Relaxed structures from a DFT study of the reaction O-H* + SiMe3(OEt) → O-SiMe3* + EtOH (first ligand exchange) on α-cristobalite SiO2(101) with 4.9 single silanols per nm²

They can include metastable forms and reference structures, such as a clean host or a free molecule. Learned potentials proposed many of the starting structures, and made any amorphous part.

A slab (C3H24O64Si33), relaxed in r2SCAN+rVV10 with the first 40 atoms held:
124
Lattice="12.8567 0 0 -2.0524 12.6918 0 0 0 25" pbc="T T F"
H 7.08 2.814 6
H 3.353 5.987 6
H -0.375 9.16 6
H 8.755 12.333 6
H 1.73 0.184 6.474
H 10.859 3.357 6.474
H 7.132 6.53 6.474
H 3.405 9.703 6.474
O 5.86 1.102 7.332
O 2.133 4.275 7.332
O 11.262 7.448 7.332
O 7.535 10.621 7.332
Si 6.589 2.542 7.355
Si 2.862 5.715 7.355
Si -0.866 8.888 7.355
Si 8.264 12.061 7.355
Si 2.254 0.294 7.843
O 9.266 0.518 7.774
Si 11.383 3.467 7.843
O 5.539 3.691 7.774
Si 7.656 6.64 7.843
O 1.812 6.864 7.774
Si 3.929 9.813 7.843
O 10.942 10.037 7.774
O 0 2.816 7.898
O 9.129 5.989 7.898
O 5.402 9.162 7.898
O 1.675 12.335 7.898
Si 5.232 0.017 8.345
O 2.383 1.84 8.29
Si 1.505 3.19 8.345
O 11.512 5.013 8.29
Si 10.634 6.363 8.345
O 7.785 8.186 8.29
Si 6.907 9.536 8.345
O 4.058 11.358 8.29
O 7.806 2.577 8.414
O 4.078 5.75 8.414
O 0.351 8.923 8.414
O 9.48 12.096 8.414
Si 10.774 11.237 8.848
Si 9.108 1.719 8.853
O 10.408 2.677 8.863
Si 5.379 4.894 8.853
O 6.681 5.848 8.863
Si 1.65 8.065 8.853
O 2.952 9.02 8.864
O -0.775 12.188 8.866
O 5.255 0.63 9.84
O 1.525 3.821 9.83
O 10.667 7.01 9.82
O 6.929 10.181 9.822
O 10.526 10.654 10.332
O 8.936 1.15 10.354
O 5.194 4.334 10.358
O 1.458 7.489 10.351
O 9.221 5.328 11.217
O 5.473 8.519 11.232
Si 4.608 0.399 11.3
O 0.108 2.135 11.261
Si 0.87 3.563 11.277
Si 9.995 6.749 11.257
Si 6.264 9.934 11.265
O 1.734 11.696 11.29
O 3.617 1.633 11.63
O -0.155 4.762 11.625
O 8.963 7.941 11.595
O 5.251 11.14 11.613
Si 9.414 1.359 11.889
Si 5.682 4.549 11.889
Si 1.934 7.698 11.884
Si 11.048 10.824 11.851
O -0.342 10.17 11.989
O 10.884 0.742 12.141
O 7.152 3.933 12.125
O 3.409 7.09 12.123
O 9.535 2.926 12.265
O 5.796 6.114 12.273
O 2.041 9.259 12.279
O -1.66 12.382 12.252
O 5.766 0.4 12.429
Si 12.439 1.081 12.385
O 2.033 3.595 12.403
Si 8.701 4.301 12.365
O 11.153 6.766 12.387
Si 4.949 7.485 12.37
O 7.429 9.937 12.386
Si 1.168 10.619 12.36
Si -0.384 5.907 12.75
Si 8.738 9.061 12.746
O 8.352 0.597 12.832
Si 3.374 2.765 12.761
O 4.635 3.771 12.845
O 0.89 6.9 12.832
O 10.021 10.044 12.831
Si 5.059 12.253 12.781
O 8.921 5.006 13.821
O 5.138 8.189 13.831
O 1.267 11.276 13.821
O -0.176 1.73 13.86
H 0.738 1.71 14.176
O 3.035 2.08 14.201
H 9.817 4.943 14.179
O -0.737 5.222 14.186
H 6.039 8.19 14.183
O 8.397 8.334 14.162
H 4.834 10.581 14.236
O 4.907 11.541 14.227
H 8.718 7.434 14.284
H -0.285 4.405 14.416
H 3.626 1.389 14.515
H 1.286 8.397 15.119
H -1.274 10.075 15.166
H 2.868 9.131 15.372
Si 1.068 10.844 15.417
H -1.217 11.793 15.558
C 1.821 9.165 15.683
C -0.758 10.824 15.773
H 2.955 12.311 16.025
H 3.458 0.41 16.411
C 1.945 12.15 16.411
H 1.779 8.885 16.739
H -0.955 10.59 16.822
H 2.038 11.847 17.457

A slab (C3H24O64Si33), relaxed in r2SCAN+rVV10 with the first 40 atoms held:
124
Lattice="12.8567 0 0 -2.0524 12.6918 0 0 0 25" pbc="T T F"
H 7.08 2.814 6
H 3.353 5.987 6
H -0.375 9.16 6
H 8.755 12.333 6
H 1.73 0.184 6.474
H 10.859 3.357 6.474
H 7.132 6.53 6.474
H 3.405 9.703 6.474
O 5.86 1.102 7.332
O 2.133 4.275 7.332
O 11.262 7.448 7.332
O 7.535 10.621 7.332
Si 6.589 2.542 7.355
Si 2.862 5.715 7.355
Si -0.866 8.888 7.355
Si 8.264 12.061 7.355
Si 2.254 0.294 7.843
O 9.266 0.518 7.774
Si 11.383 3.467 7.843
O 5.539 3.691 7.774
Si 7.656 6.64 7.843
O 1.812 6.864 7.774
Si 3.929 9.813 7.843
O 10.942 10.037 7.774
O 0 2.816 7.898
O 9.129 5.989 7.898
O 5.402 9.162 7.898
O 1.675 12.335 7.898
Si 5.232 0.017 8.345
O 2.383 1.84 8.29
Si 1.505 3.19 8.345
O 11.512 5.013 8.29
Si 10.634 6.363 8.345
O 7.785 8.186 8.29
Si 6.907 9.536 8.345
O 4.058 11.358 8.29
O 7.806 2.577 8.414
O 4.078 5.75 8.414
O 0.351 8.923 8.414
O 9.48 12.096 8.414
Si 10.774 11.238 8.848
Si 9.108 1.72 8.853
O 10.409 2.677 8.863
Si 5.379 4.894 8.854
O 6.681 5.848 8.863
Si 1.649 8.066 8.853
O 2.953 9.02 8.865
O -0.773 12.187 8.867
O 5.253 0.614 9.846
O 1.532 3.828 9.826
O 10.672 7.012 9.818
O 6.924 10.179 9.824
O 10.518 10.663 10.333
O 8.939 1.151 10.354
O 5.197 4.33 10.358
O 1.45 7.498 10.354
O 0.142 2.111 11.243
O 9.223 5.328 11.209
O 5.479 8.518 11.245
Si 4.623 0.386 11.313
Si 0.881 3.552 11.27
Si 10.002 6.747 11.255
Si 6.269 9.933 11.273
O 1.764 11.674 11.339
O 3.621 1.614 11.632
O -0.168 4.73 11.619
O 8.974 7.94 11.598
O 5.26 11.14 11.629
Si 11.051 10.822 11.85
Si 9.428 1.366 11.885
Si 5.686 4.543 11.889
Si 1.93 7.678 11.889
O -0.34 10.164 11.964
O 10.899 0.749 12.128
O 7.158 3.931 12.127
O 3.41 7.077 12.103
O 9.547 2.933 12.262
O 5.797 6.107 12.276
O 2.023 9.23 12.327
O -1.653 12.374 12.274
O 5.787 0.407 12.434
Si 12.454 1.081 12.378
O 2.046 3.596 12.392
Si 8.706 4.304 12.361
O 11.164 6.754 12.381
Si 4.947 7.476 12.373
O 7.441 9.932 12.388
Si 1.16 10.598 12.388
Si -0.387 5.874 12.746
O 8.375 0.603 12.834
Si 3.377 2.753 12.756
O 4.64 3.758 12.842
O 0.9 6.849 12.826
Si 8.747 9.056 12.751
O 10.029 10.043 12.836
Si 5.081 12.262 12.792
O -0.166 1.758 13.844
O 8.929 5.015 13.814
O 5.104 8.169 13.84
O 1.214 11.239 13.864
H 0.743 1.731 14.173
O 3.029 2.059 14.189
H 9.831 4.966 14.163
O -0.75 5.18 14.176
H 6.001 8.206 14.198
O 8.415 8.328 14.167
H 8.711 7.416 14.275
H 4.722 10.644 14.288
O 4.959 11.575 14.25
H 3.529 1.271 14.422
H -0.365 4.317 14.36
H -1.145 9.363 14.74
H 0.31 8.36 14.822
C -0.224 9.186 15.299
Si 0.838 10.711 15.405
H -0.994 12.345 15.647
H 2.97 9.528 15.762
C -0.098 12.096 16.222
H 2.55 0.313 16.335
H -0.505 8.857 16.303
C 2.44 10.338 16.271
H 3.099 11.208 16.295
H -0.424 11.798 17.222
H 2.265 10.017 17.3
